Relaxed structures from a DFT study of La on Nb's site at the top of the slip by 1/2[1-11] on (110) in Nb (Im-3m)

They can include metastable forms and reference structures, such as a clean host or a free molecule. Learned potentials proposed many of the starting structures, and made any amorphous part.

A guest at one site (LaNb107), relaxed in r2SCAN with the slip held:
108
Lattice="7.6295 -5.3949 0 1.9074 10.7897 0 -1.4305 0 21.1812" pbc="T T T"
Nb 5.72 -4.049 1.065
Nb 1.913 -1.348 1.06
Nb 4.771 -1.347 1.067
Nb 7.623 -1.341 1.078
Nb 3.811 1.347 1.07
Nb 0.943 1.353 1.073
Nb 6.678 1.353 1.075
Nb 2.855 4.045 1.071
Nb 5.722 4.039 1.062
Nb 8.588 4.047 1.069
Nb 1.915 6.745 1.07
Nb 4.777 6.735 1.061
Nb 3.816 -2.7 3.393
Nb 6.669 -2.693 3.406
Nb -0.001 0.002 3.411
Nb 2.862 -0.003 3.394
Nb 5.72 0.001 3.409
Nb 1.903 2.702 3.398
Nb 4.767 2.696 3.403
Nb 7.631 2.694 3.395
Nb 0.956 5.398 3.419
Nb 3.818 5.393 3.402
Nb 6.673 5.394 3.394
Nb 2.871 8.091 3.392
Nb 5.699 -4.022 5.714
Nb 1.936 -1.37 5.696
Nb 7.625 -1.355 5.733
Nb 4.772 -1.345 5.716
Nb 3.816 1.342 5.704
Nb 0.975 1.353 5.685
Nb 6.673 1.363 5.721
Nb 2.858 4.031 5.714
Nb 8.562 4.042 5.678
Nb 5.717 4.061 5.704
Nb 1.91 6.74 5.722
Nb 4.772 6.74 5.707
Nb 3.815 -2.687 8.078
Nb 6.648 -2.522 8.081
Nb 2.944 -0.001 8.087
Nb 5.722 0.076 8.081
Nb 1.93 2.737 8.082
Nb 4.771 2.719 8.058
Nb 7.595 2.666 8.074
Nb 3.808 5.333 8.074
Nb 0.94 5.391 8.081
Nb 6.605 5.424 8.091
Nb 2.879 7.883 8.053
La 0.027 -0.046 8.211
Nb 5.255 -2.749 10.598
Nb 4.314 -0.036 10.606
Nb 7.147 -0.04 10.601
Nb 0.498 2.74 10.624
Nb 3.37 2.718 10.591
Nb 6.185 2.656 10.595
Nb 2.387 5.431 10.59
Nb 5.227 5.399 10.598
Nb 1.405 8.072 10.618
Nb 4.258 8.138 10.584
Nb 1.5 0.061 10.706
Nb 8.046 5.376 10.685
Nb 3.337 -1.353 12.932
Nb 5.254 1.337 12.936
Nb 4.289 4.053 12.929
Nb 6.194 6.741 12.933
Nb 3.331 6.762 12.945
Nb 6.205 -1.367 12.954
Nb -0.482 1.344 12.972
Nb 2.403 1.357 12.964
Nb 7.136 4.04 12.963
Nb 1.437 4.057 12.95
Nb 0.476 6.738 12.951
Nb 2.383 9.45 12.969
Nb 3.339 2.692 15.246
Nb 6.204 2.698 15.25
Nb 5.241 5.396 15.25
Nb 5.237 -2.695 15.264
Nb 1.427 -0.004 15.279
Nb 4.299 -0.003 15.26
Nb 7.158 0.004 15.26
Nb 0.468 2.699 15.265
Nb 2.382 5.389 15.254
Nb 8.104 5.401 15.277
Nb 1.438 8.095 15.265
Nb 4.293 8.09 15.261
Nb 3.34 -1.349 17.598
Nb 6.195 -1.342 17.598
Nb 2.383 1.348 17.595
Nb -0.481 1.356 17.608
Nb 5.245 1.351 17.589
Nb 1.428 4.043 17.592
Nb 4.294 4.04 17.587
Nb 7.155 4.049 17.592
Nb 0.478 6.742 17.595
Nb 3.341 6.734 17.591
Nb 6.195 6.745 17.596
Nb 2.387 9.442 17.607
Nb 5.242 -2.693 19.927
Nb 1.429 0.004 19.924
Nb 4.292 0.003 19.926
Nb 7.156 0.004 19.925
Nb 0.471 2.703 19.926
Nb 3.336 2.693 19.92
Nb 6.203 2.695 19.916
Nb 2.387 5.39 19.919
Nb 5.244 5.387 19.917
Nb 8.102 5.397 19.924
Nb 1.436 8.092 19.92
Nb 4.293 8.089 19.92

A guest at one site (LaNb107), relaxed in r2SCAN with the slip held:
108
Lattice="7.6295 -5.3949 0 1.9074 10.7897 0 -1.4305 0 21.1812" pbc="T T T"
Nb 5.712 -4.039 1.049
Nb 1.912 -1.359 1.047
Nb 7.622 -1.34 1.048
Nb 0.954 1.349 1.049
Nb 3.823 1.343 1.046
Nb 4.768 -1.348 1.055
Nb 6.678 1.35 1.067
Nb 5.725 4.048 1.076
Nb 8.58 4.039 1.055
Nb 2.867 4.054 1.051
Nb 1.907 6.743 1.081
Nb 4.765 6.74 1.068
Nb -0.032 -0.044 3.327
Nb 1.942 2.742 3.325
Nb 3.808 -2.7 3.395
Nb 6.643 -2.673 3.37
Nb 2.895 -0.023 3.37
Nb 5.728 0.003 3.393
Nb 4.772 2.693 3.406
Nb 7.621 2.689 3.416
Nb 0.952 5.398 3.409
Nb 3.821 5.403 3.412
Nb 6.671 5.398 3.411
Nb 2.863 8.089 3.41
Nb 5.633 -4.032 5.743
Nb 1.948 -1.428 5.744
Nb 4.77 -1.347 5.741
Nb 7.589 -1.274 5.747
Nb 3.902 1.339 5.741
La 0.952 1.352 5.653
Nb 6.688 1.362 5.748
Nb 5.723 4.046 5.74
Nb 1.907 6.741 5.749
Nb 4.757 6.728 5.747
Nb 8.563 4.025 5.757
Nb 2.881 4.068 5.751
Nb 3.822 -2.703 8.111
Nb 6.649 -2.686 8.136
Nb 2.89 -0.018 8.129
Nb 5.718 0.013 8.111
Nb 4.765 2.705 8.1
Nb 7.624 2.704 8.102
Nb 0.947 5.402 8.106
Nb 3.82 5.392 8.098
Nb 6.677 5.397 8.101
Nb 2.866 8.081 8.103
Nb -0.006 -0.045 8.174
Nb 1.913 2.731 8.175
Nb 5.249 -2.697 10.608
Nb 1.417 0.001 10.616
Nb 4.285 -0.007 10.606
Nb 7.158 -0.009 10.606
Nb 0.488 2.709 10.62
Nb 3.358 2.697 10.623
Nb 6.203 2.685 10.596
Nb 2.386 5.394 10.597
Nb 5.243 5.396 10.595
Nb 8.088 5.396 10.626
Nb 1.432 8.099 10.596
Nb 4.286 8.099 10.602
Nb 3.337 -1.353 12.939
Nb 6.2 -1.343 12.944
Nb 5.246 1.351 12.946
Nb 1.434 4.049 12.95
Nb 4.292 4.045 12.944
Nb 7.148 4.045 12.946
Nb 0.479 6.748 12.94
Nb 3.337 6.74 12.939
Nb 6.199 6.741 12.944
Nb 2.382 9.44 12.947
Nb 2.384 1.342 12.952
Nb -0.476 1.354 12.954
Nb 4.29 8.089 15.245
Nb 5.243 -2.695 15.255
Nb 1.43 -0.001 15.253
Nb 4.293 0.003 15.253
Nb 7.153 0.002 15.252
Nb 0.475 2.698 15.255
Nb 3.339 2.696 15.257
Nb 6.203 2.701 15.257
Nb 2.383 5.392 15.252
Nb 5.244 5.393 15.255
Nb 8.106 5.394 15.253
Nb 1.432 8.091 15.254
Nb 3.338 -1.348 17.578
Nb 6.2 -1.348 17.584
Nb -0.479 1.347 17.582
Nb 2.387 1.348 17.584
Nb 5.246 1.349 17.589
Nb 1.43 4.045 17.591
Nb 4.291 4.047 17.596
Nb 7.153 4.048 17.592
Nb 0.476 6.743 17.592
Nb 3.338 6.744 17.586
Nb 6.196 6.745 17.585
Nb 2.386 9.44 17.583
Nb 5.241 -2.694 19.901
Nb 1.435 -0.003 19.898
Nb 4.292 0.003 19.909
Nb 7.149 0.001 19.916
Nb 0.472 2.691 19.91
Nb 3.341 2.695 19.918
Nb 6.204 2.702 19.923
Nb 2.381 5.39 19.925
Nb 5.243 5.399 19.917
Nb 8.111 5.4 19.911
Nb 1.434 8.087 19.916
Nb 4.289 8.092 19.909

A guest at one site (LaNb107), relaxed in r2SCAN with the slip held:
108
Lattice="7.6295 -5.3949 0 1.9074 10.7897 0 -1.4305 0 21.1812" pbc="T T T"
Nb 5.697 -4.02 1.031
Nb 1.931 -1.37 1.026
Nb 0.99 1.398 0.98
Nb 8.55 3.999 0.987
Nb 4.765 -1.347 1.053
Nb 7.626 -1.344 1.064
Nb 3.816 1.346 1.06
Nb 6.667 1.336 1.07
Nb 5.725 4.049 1.069
Nb 2.872 4.055 1.067
Nb 1.908 6.735 1.068
Nb 4.767 6.742 1.059
Nb 3.812 -2.695 3.423
Nb 6.649 -2.614 3.427
La -0.003 -0.003 3.364
Nb 2.94 -0.001 3.422
Nb 5.73 0.011 3.421
Nb 1.935 2.728 3.424
Nb 4.77 2.696 3.424
Nb 7.603 2.665 3.432
Nb 0.956 5.395 3.431
Nb 3.81 5.384 3.425
Nb 6.597 5.398 3.432
Nb 2.884 8.01 3.432
Nb 5.701 -4.03 5.787
Nb 1.922 -1.361 5.789
Nb 7.635 -1.354 5.762
Nb 4.773 -1.349 5.759
Nb 3.82 1.342 5.753
Nb 6.67 1.342 5.758
Nb 0.981 1.38 5.82
Nb 2.873 4.049 5.754
Nb 8.551 4.016 5.831
Nb 5.719 4.053 5.76
Nb 1.905 6.745 5.767
Nb 4.764 6.747 5.765
Nb 3.817 -2.697 8.107
Nb 6.674 -2.684 8.112
Nb -0.002 0.004 8.112
Nb 2.87 -0.023 8.108
Nb 5.73 0.013 8.098
Nb 1.919 2.678 8.113
Nb 4.767 2.691 8.095
Nb 7.614 2.717 8.117
Nb 0.955 5.398 8.095
Nb 3.812 5.379 8.1
Nb 6.664 5.415 8.113
Nb 2.864 8.084 8.114
Nb 5.243 -2.708 10.603
Nb 1.427 0.013 10.601
Nb 4.289 0.001 10.596
Nb 7.155 -0.013 10.597
Nb 0.473 2.698 10.606
Nb 3.339 2.71 10.595
Nb 6.202 2.683 10.597
Nb 2.383 5.405 10.595
Nb 5.248 5.394 10.597
Nb 8.11 5.385 10.604
Nb 1.434 8.093 10.607
Nb 4.288 8.102 10.603
Nb 3.335 -1.342 12.932
Nb 6.197 -1.346 12.938
Nb 5.246 1.348 12.928
Nb -0.478 1.351 12.94
Nb 2.381 1.355 12.936
Nb 1.429 4.048 12.938
Nb 4.294 4.044 12.93
Nb 7.157 4.039 12.936
Nb 0.478 6.738 12.941
Nb 3.339 6.74 12.934
Nb 6.199 6.742 12.932
Nb 2.385 9.44 12.941
Nb 5.242 -2.693 15.241
Nb 1.427 0 15.24
Nb 4.29 0.007 15.24
Nb 0.473 2.699 15.248
Nb 3.338 2.699 15.249
Nb 6.202 2.696 15.247
Nb 2.388 5.39 15.248
Nb 5.247 5.393 15.239
Nb 8.104 5.392 15.241
Nb 1.435 8.087 15.246
Nb 4.293 8.092 15.237
Nb 7.154 0 15.252
Nb 3.338 -1.345 17.572
Nb 6.192 -1.343 17.582
Nb -0.483 1.345 17.574
Nb 2.383 1.345 17.579
Nb 5.244 1.358 17.589
Nb 1.427 4.038 17.591
Nb 4.292 4.049 17.581
Nb 7.157 4.05 17.578
Nb 0.482 6.74 17.586
Nb 3.343 6.74 17.576
Nb 6.199 6.747 17.568
Nb 2.388 9.436 17.567
Nb 5.235 -2.686 19.893
Nb 1.435 -0.006 19.891
Nb 4.287 0.001 19.911
Nb 7.152 0.001 19.922
Nb 0.482 2.709 19.893
Nb 3.34 2.697 19.92
Nb 6.196 2.688 19.899
Nb 2.388 5.393 19.917
Nb 5.24 5.401 19.898
Nb 8.106 5.396 19.895
Nb 1.44 8.08 19.898
Nb 4.291 8.091 19.905

A guest at one site (LaNb107), relaxed in r2SCAN with the slip held:
108
Lattice="7.6295 -5.3949 0 1.9074 10.7897 0 -1.4305 0 21.1812" pbc="T T T"
La 0.955 1.349 1.045
Nb 4.768 -1.349 1.083
Nb 7.604 -1.262 1.081
Nb 3.907 1.34 1.075
Nb 6.686 1.358 1.081
Nb 5.723 4.046 1.08
Nb 8.553 4.015 1.087
Nb 2.89 4.077 1.079
Nb 1.906 6.742 1.082
Nb 4.758 6.734 1.083
Nb 7.539 6.754 1.086
Nb 3.838 9.354 1.083
Nb 5.724 -0.001 3.448
Nb 4.768 2.695 3.436
Nb 7.62 2.689 3.44
Nb 0.953 5.394 3.439
Nb 3.823 5.406 3.436
Nb 6.675 5.403 3.443
Nb 2.86 8.091 3.439
Nb 3.815 -2.694 3.453
Nb 6.66 -2.681 3.474
Nb -0.031 -0.04 3.515
Nb 2.879 -0.019 3.466
Nb 1.938 2.732 3.51
Nb 5.722 4.049 5.747
Nb 1.906 6.741 5.746
Nb 5.718 -4.041 5.773
Nb 1.914 -1.356 5.767
Nb 4.769 -1.348 5.767
Nb 7.622 -1.345 5.769
Nb 0.955 1.346 5.772
Nb 3.821 1.347 5.767
Nb 6.672 1.351 5.753
Nb 2.865 4.049 5.766
Nb 8.578 4.042 5.774
Nb 4.772 6.743 5.752
Nb 3.815 -2.698 8.102
Nb 6.671 -2.69 8.111
Nb 0.008 -0.003 8.104
Nb 2.866 -0.008 8.108
Nb 5.72 0.017 8.1
Nb 1.905 2.686 8.104
Nb 4.772 2.704 8.097
Nb 7.637 2.711 8.087
Nb 0.944 5.394 8.095
Nb 3.806 5.38 8.088
Nb 6.673 5.403 8.099
Nb 2.868 8.077 8.093
Nb 5.24 -2.704 10.598
Nb 1.431 0.011 10.595
Nb 4.293 -0.004 10.597
Nb 7.154 -0.008 10.594
Nb 0.478 2.703 10.594
Nb 3.344 2.701 10.592
Nb 6.204 2.688 10.587
Nb 2.384 5.401 10.585
Nb 5.244 5.39 10.587
Nb 8.108 5.393 10.59
Nb 1.429 8.096 10.587
Nb 4.285 8.096 10.59
Nb 3.336 -1.348 12.921
Nb 6.2 -1.35 12.928
Nb -0.478 1.348 12.927
Nb 5.246 1.349 12.927
Nb 2.385 1.352 12.924
Nb 1.432 4.05 12.931
Nb 4.293 4.047 12.929
Nb 7.153 4.041 12.929
Nb 0.477 6.744 12.932
Nb 3.338 6.744 12.925
Nb 6.196 6.739 12.922
Nb 2.384 9.443 12.926
Nb 5.242 -2.695 15.226
Nb 1.433 -0.002 15.225
Nb 4.292 0.003 15.231
Nb 7.149 0.002 15.24
Nb 0.471 2.693 15.235
Nb 3.339 2.695 15.236
Nb 6.203 2.703 15.247
Nb 2.382 5.39 15.247
Nb 5.245 5.397 15.236
Nb 8.11 5.399 15.234
Nb 1.435 8.09 15.24
Nb 4.291 8.09 15.23
Nb 3.337 -1.349 17.566
Nb 6.19 -1.343 17.562
Nb 2.392 1.34 17.559
Nb -0.479 1.35 17.564
Nb 5.247 1.35 17.577
Nb 1.437 4.049 17.558
Nb 4.294 4.047 17.582
Nb 7.149 4.042 17.563
Nb 0.478 6.744 17.586
Nb 3.338 6.741 17.578
Nb 6.19 6.752 17.564
Nb 2.391 9.435 17.561
Nb 0.514 2.738 19.83
Nb 8.068 5.356 19.833
Nb 5.219 -2.674 19.88
Nb 1.455 -0.023 19.876
Nb 4.295 -0.001 19.895
Nb 7.155 0.001 19.906
Nb 3.344 2.69 19.904
Nb 6.19 2.688 19.912
Nb 2.394 5.403 19.907
Nb 5.239 5.401 19.912
Nb 1.431 8.092 19.91
Nb 4.288 8.093 19.9

A guest at one site (LaNb107), relaxed in r2SCAN with the slip held:
108
Lattice="7.6295 -5.3949 0 1.9074 10.7897 0 -1.4305 0 21.1812" pbc="T T T"
Nb 5.719 -4.046 1.111
Nb 4.792 -1.366 1.126
Nb 7.632 -1.35 1.107
Nb 6.679 1.344 1.097
Nb 0.928 1.366 1.128
Nb 2.86 4.046 1.098
Nb 8.581 4.05 1.101
Nb 5.73 4.053 1.096
Nb 1.904 6.735 1.099
Nb 4.771 6.744 1.1
Nb 3.843 1.388 1.17
Nb 3.783 9.405 1.172
Nb 6.675 -2.697 3.448
Nb 2.859 0.001 3.447
Nb 5.726 -0.004 3.449
Nb 7.628 2.695 3.433
Nb 0.953 5.395 3.437
Nb 3.816 5.395 3.433
Nb 6.679 5.395 3.441
Nb 3.823 -2.702 3.452
Nb -0.005 0.003 3.453
Nb 1.9 2.705 3.451
Nb 4.77 2.708 3.451
Nb 2.859 8.081 3.453
Nb 5.723 4.042 5.748
Nb 1.909 6.746 5.747
Nb 5.722 -4.047 5.756
Nb 1.909 -1.345 5.754
Nb 4.77 -1.348 5.76
Nb 7.629 -1.349 5.755
Nb 0.95 1.35 5.763
Nb 3.811 1.348 5.754
Nb 6.677 1.346 5.752
Nb 2.858 4.048 5.751
Nb 8.582 4.047 5.753
Nb 4.773 6.742 5.753
Nb 3.815 -2.697 8.089
Nb 6.676 -2.695 8.092
Nb 0.001 -0.004 8.091
Nb 2.864 -0.003 8.091
Nb 5.724 0.004 8.091
Nb 1.907 2.696 8.092
Nb 4.766 2.7 8.09
Nb 7.628 2.698 8.087
Nb 0.953 5.398 8.089
Nb 3.813 5.395 8.088
Nb 6.676 5.394 8.09
Nb 2.862 8.089 8.087
Nb 5.245 -2.7 10.579
Nb 1.428 0.003 10.58
Nb 4.291 0.004 10.58
Nb 7.153 0.001 10.581
Nb 0.476 2.697 10.582
Nb 3.337 2.701 10.583
Nb 6.2 2.696 10.584
Nb 2.386 5.394 10.583
Nb 5.246 5.392 10.582
Nb 8.105 5.391 10.58
Nb 1.433 8.09 10.581
Nb 4.292 8.094 10.579
Nb 3.341 -1.35 12.908
Nb 6.199 -1.348 12.915
Nb -0.479 1.348 12.91
Nb 2.383 1.345 12.917
Nb 5.247 1.348 12.918
Nb 1.426 4.048 12.918
Nb 4.29 4.044 12.924
Nb 7.151 4.049 12.919
Nb 0.476 6.747 12.923
Nb 3.341 6.741 12.919
Nb 6.199 6.744 12.916
Nb 2.388 9.441 12.917
Nb 5.246 -2.698 15.223
Nb 1.432 -0.001 15.224
Nb 4.296 -0.003 15.218
Nb 7.149 0 15.23
Nb 0.468 2.702 15.219
Nb 3.34 2.709 15.218
Nb 6.2 2.699 15.238
Nb 2.383 5.395 15.238
Nb 5.246 5.395 15.234
Nb 8.102 5.399 15.222
Nb 1.429 8.082 15.22
Nb 4.299 8.085 15.22
Nb 3.364 -1.366 17.543
Nb -0.501 1.366 17.545
Nb 2.416 1.385 17.499
Nb 2.356 9.402 17.501
Nb 6.202 -1.348 17.56
Nb 5.247 1.345 17.57
Nb 1.428 4.046 17.571
Nb 4.295 4.054 17.572
Nb 7.15 4.051 17.574
Nb 0.469 6.737 17.574
Nb 3.339 6.743 17.573
Nb 6.197 6.745 17.564
Nb 5.245 -2.697 19.926
La 1.431 0 19.926
Nb 4.389 -0.002 19.925
Nb 7.166 0.012 19.924
Nb 3.36 2.725 19.924
Nb 6.199 2.697 19.926
Nb 0.444 2.78 19.924
Nb 2.384 5.395 19.926
Nb 5.232 5.383 19.928
Nb 8.009 5.397 19.927
Nb 4.324 8.01 19.928
Nb 1.409 8.065 19.928
